Relaxed structures from a DFT study of an O vacancy near the interface of amorphous HfO2 on amorphous In3GaZn2O8

They can include metastable forms and reference structures, such as a clean host or a free molecule. Learned potentials proposed many of the starting structures, and made any amorphous part.

A reaction's end (Ga10H2Hf40In30O159Zn20, charge +2), relaxed in HSE06:
261
Lattice="11 0 0 0 11 0 0 0 26.6804" pbc="T T T"
O 4.334 5.803 0.307
In 1.716 9.273 0.276
O 5.07 0.025 0.513
Ga 0.835 4.095 0.742
O 3.486 8.313 0.7
O 10.5 5.405 0.883
In 9.652 1.833 0.964
Zn 5.093 1.893 1.097
O 0.407 7.805 1.107
O 7.034 5.325 1.415
Zn 6.911 7.421 1.409
O 7.425 9.687 1.462
O 8.864 7.379 1.56
In 9.628 9.41 1.799
O 0.607 2.606 1.896
O 1.944 5.085 1.95
O 0.716 10.229 1.911
In 1.907 0.96 1.96
In 4.853 9.543 1.975
In 3.674 6.538 2.101
In 8.905 5.286 2.335
Zn 7.23 0.402 2.353
O 3.578 2.166 2.421
Zn 5.964 4.138 2.449
Ga 0.746 6.485 2.391
O 9.246 0.416 2.483
O 6.459 2.286 2.51
O 5.386 7.645 2.743
O 9.184 3.222 2.761
O 3.122 10.425 2.939
Zn 3.036 3.834 3.256
O 2.135 7.378 3.251
O 4.618 5.052 3.429
O 10.507 5.981 3.637
O 5.774 10.71 3.572
In 1.554 9.26 3.732
Zn 4.23 0.875 3.843
O 10.278 9.109 3.891
Zn 7.792 2.44 3.962
In 0.009 3.378 3.992
O 7.913 5.636 4.224
O 0.667 1.301 4.305
In 9.957 0.125 4.533
O 1.862 3.99 4.747
In 5.772 6.59 4.651
In 9.241 7.397 4.662
O 8.02 0.67 4.941
O 7.279 8.101 4.865
In 6.633 9.933 5.346
O 3.472 1.328 5.501
O 9.821 3.688 5.643
O 7.094 3.088 5.669
O 3.845 6.897 5.703
Ga 8.109 4.657 5.833
O 1.865 9.234 5.788
In 2.61 5.251 6.208
In 1.531 1.177 6.255
O 6.327 5.495 6.319
O 4.744 9.704 6.354
O 10.68 0.031 6.542
O 9.905 7.924 6.542
Ga 3.378 8.443 6.573
Zn 5.522 3.581 6.823
Ga 4.258 0.411 6.899
In 7.638 1.426 6.947
Zn 0.314 9.168 6.979
O 7.452 10.364 7.22
O 5.578 1.564 7.397
O 8.811 5.315 7.444
O 3.84 4.208 7.454
O 1.041 5.502 7.487
In 10.574 3.973 7.669
O 2.738 0.312 7.905
O 0.853 2.26 7.934
Ga 9.165 7.047 7.931
O 9.089 2.289 8.081
Zn 6.459 6.024 8.128
O 2.919 8.081 8.356
In 10.324 0.566 8.583
O 7.562 7.556 8.739
O 6.375 4.056 8.777
O 0.51 9.733 8.889
Zn 1.46 6.685 8.988
In 7.048 9.66 9.1
O 10.421 7.01 9.278
Zn 5.429 1.316 9.406
Zn 2.133 1.968 9.378
In 4.356 4.432 9.471
In 2.642 9.852 9.498
O 5.006 10.388 9.601
In 8.044 3.338 9.747
O 7.289 1.24 9.759
O 10.044 4.232 9.79
O 5.332 6.378 9.759
O 9.056 10.033 9.755
O 4.006 2.457 9.914
O 2.728 5.602 10.237
Ga 10.519 8.77 10.265
O 10.441 1.189 10.54
O 2.314 0.453 10.757
Ga 9.827 5.891 10.776
In 3.803 7.262 10.828
O 1.324 7.901 10.754
In 7.008 7.028 10.976
O 6.609 9.022 11.147
O 1.656 2.948 11.18
O 8.018 5.267 11.178
In 8.542 0.583 11.258
O 9.175 7.642 11.316
O 3.541 9.119 11.541
In 10.633 3.024 11.61
Ga 5.146 10.105 11.556
O 8.547 2.731 11.769
Zn 0.752 0.35 11.861
In 3.556 1.887 11.94
In 2.077 4.761 12.083
O 10.824 9.643 12.085
O 4.034 3.978 12.246
O 10.917 5.221 12.157
O 5.396 0.847 12.279
O 5.247 6.699 12.513
In 1.29 8.226 12.805
Zn 8.104 4.291 12.91
O 8.023 10.667 13.015
In 9.112 8.787 13.057
O 10.825 1.478 13.195
Ga 4.957 5.065 13.338
H 7.565 1.934 13.497
O 2.275 6.403 13.457
O 2.636 0.94 13.589
O 5.187 9.79 13.641
H 6.966 2.35 13.72
O 1.259 3.834 13.93
O 6.456 4.184 13.9
O 10.629 7.475 13.925
Zn 5.813 7.973 13.927
O 7.688 7.753 14.053
Hf 6.375 0.331 14.218
Zn 3.345 10.247 14.263
O 9.334 4.559 14.38
Hf 0.114 5.558 14.36
Hf 1.23 1.985 14.683
O 2.193 8.688 14.686
Zn 9.798 0.744 14.761
O 4.352 5.219 15.13
O 5.221 1.967 15.335
O 8.09 0.335 15.425
Zn 8.47 6.79 15.447
Hf 3.084 6.894 15.406
O 0.481 10.926 15.416
O 10.512 2.438 15.742
O 4.867 7.887 15.655
Hf 5.914 3.917 15.853
O 1.534 5.704 15.973
O 5.817 10.661 16.147
O 2.575 2.391 16.238
O 7.233 5.415 16.203
O 3.087 10.596 16.238
O 7.566 2.762 16.337
O 10.066 5.951 16.256
Hf 9.271 3.902 16.402
Hf 1.303 9.664 16.659
Hf 4.271 0.998 16.848
O 7.602 7.814 17.06
Hf 5.78 8.851 17.159
Hf 7.801 0.903 17.317
O 2.441 7.769 17.287
O 10.754 8.271 17.39
O 0.011 4.106 17.688
Hf 0.617 6.405 17.685
O 9.448 10.636 17.7
Hf 1.855 3.311 17.863
O 5.616 4.305 18
Hf 7.04 5.968 18.137
O 8.524 4.6 18.243
O 5.941 1.278 18.277
O 9.229 2.018 18.303
O 5.298 7.297 18.425
Hf 8.992 8.76 18.366
O 1.305 10.644 18.447
O 4.464 9.871 18.46
O 7.18 9.956 18.485
O 3.465 2.055 18.571
O 2.151 5.106 18.733
O 0.942 2.052 19.102
Hf 10.478 0.523 19.239
O 8.239 7.11 19.448
Hf 3.586 8.116 19.398
Hf 5.263 2.918 19.5
Hf 9.948 3.648 19.483
O 10.655 5.911 19.517
O 1.516 7.708 19.765
Hf 2.508 0.703 20.016
O 9.998 9.434 20.008
Hf 5.88 10.601 19.997
O 6.914 2.747 20.452
O 4.578 1.076 20.631
Hf 1.502 5.753 20.649
O 3.63 6.525 20.639
O 9.859 1.907 20.722
O 2.737 9.743 20.705
O 8.709 4.557 20.761
O 5.058 8.991 20.877
O 0.68 0.179 20.975
O 0.47 3.967 20.997
O 4.398 3.775 21.114
Hf 9.271 6.403 21.116
Hf 0.719 9.077 21.196
O 7.324 10.677 21.311
O 2.348 1.947 21.641
O 0.093 6.994 21.884
Hf 0.357 2.138 22.078
Hf 7.496 3.631 22.113
O 8.056 7.675 22.092
O 6.383 5.334 22.33
Hf 4.357 5.563 22.299
O 2.226 5.645 22.534
Hf 3.897 9.184 22.601
Hf 8.23 9.595 22.639
Hf 4.17 2.178 22.654
O 1.974 8.582 22.802
O 10.242 9.438 22.782
O 4.24 0.081 23.078
O 8.784 5.36 23.087
O 6.206 2.401 23.221
O 8.913 2.654 23.286
O 4.794 7.431 23.263
O 4.027 4.052 23.621
O 0.63 0.693 23.71
O 0.449 3.26 23.796
Hf 7.246 6.675 23.809
Hf 1.329 6.899 23.828
O 7.283 8.73 24.226
O 8.642 10.968 24.214
O 3.222 1.841 24.532
Hf 9.744 4.217 24.546
Hf 7.553 1.73 24.681
Hf 10.521 10.273 24.688
O 3.753 9.248 24.821
O 6.148 0.242 24.927
O 10.909 5.939 24.884
O 5.733 5.825 24.961
O 2.818 6.333 25.004
O 0.601 8.53 25.23
Hf 4.143 0.151 25.268
Hf 1.187 1.914 25.263
O 8.032 3.56 25.456
O 8.383 6.349 25.476
Hf 3.858 4.36 25.603
Hf 4.479 7.433 25.601
Hf 7.3 9.933 26.079
O 10.871 0.584 26.186
O 10.596 3.129 26.188
O 9.303 9.191 26.204
O 2.165 3.539 26.26
Zn 6.76 4.734 26.289
O 5.271 3.202 26.384
Hf 10.017 7.142 26.36
O 2.4 0.33 26.505
O 6.073 8.309 26.51
O 7.981 0.996 26.605
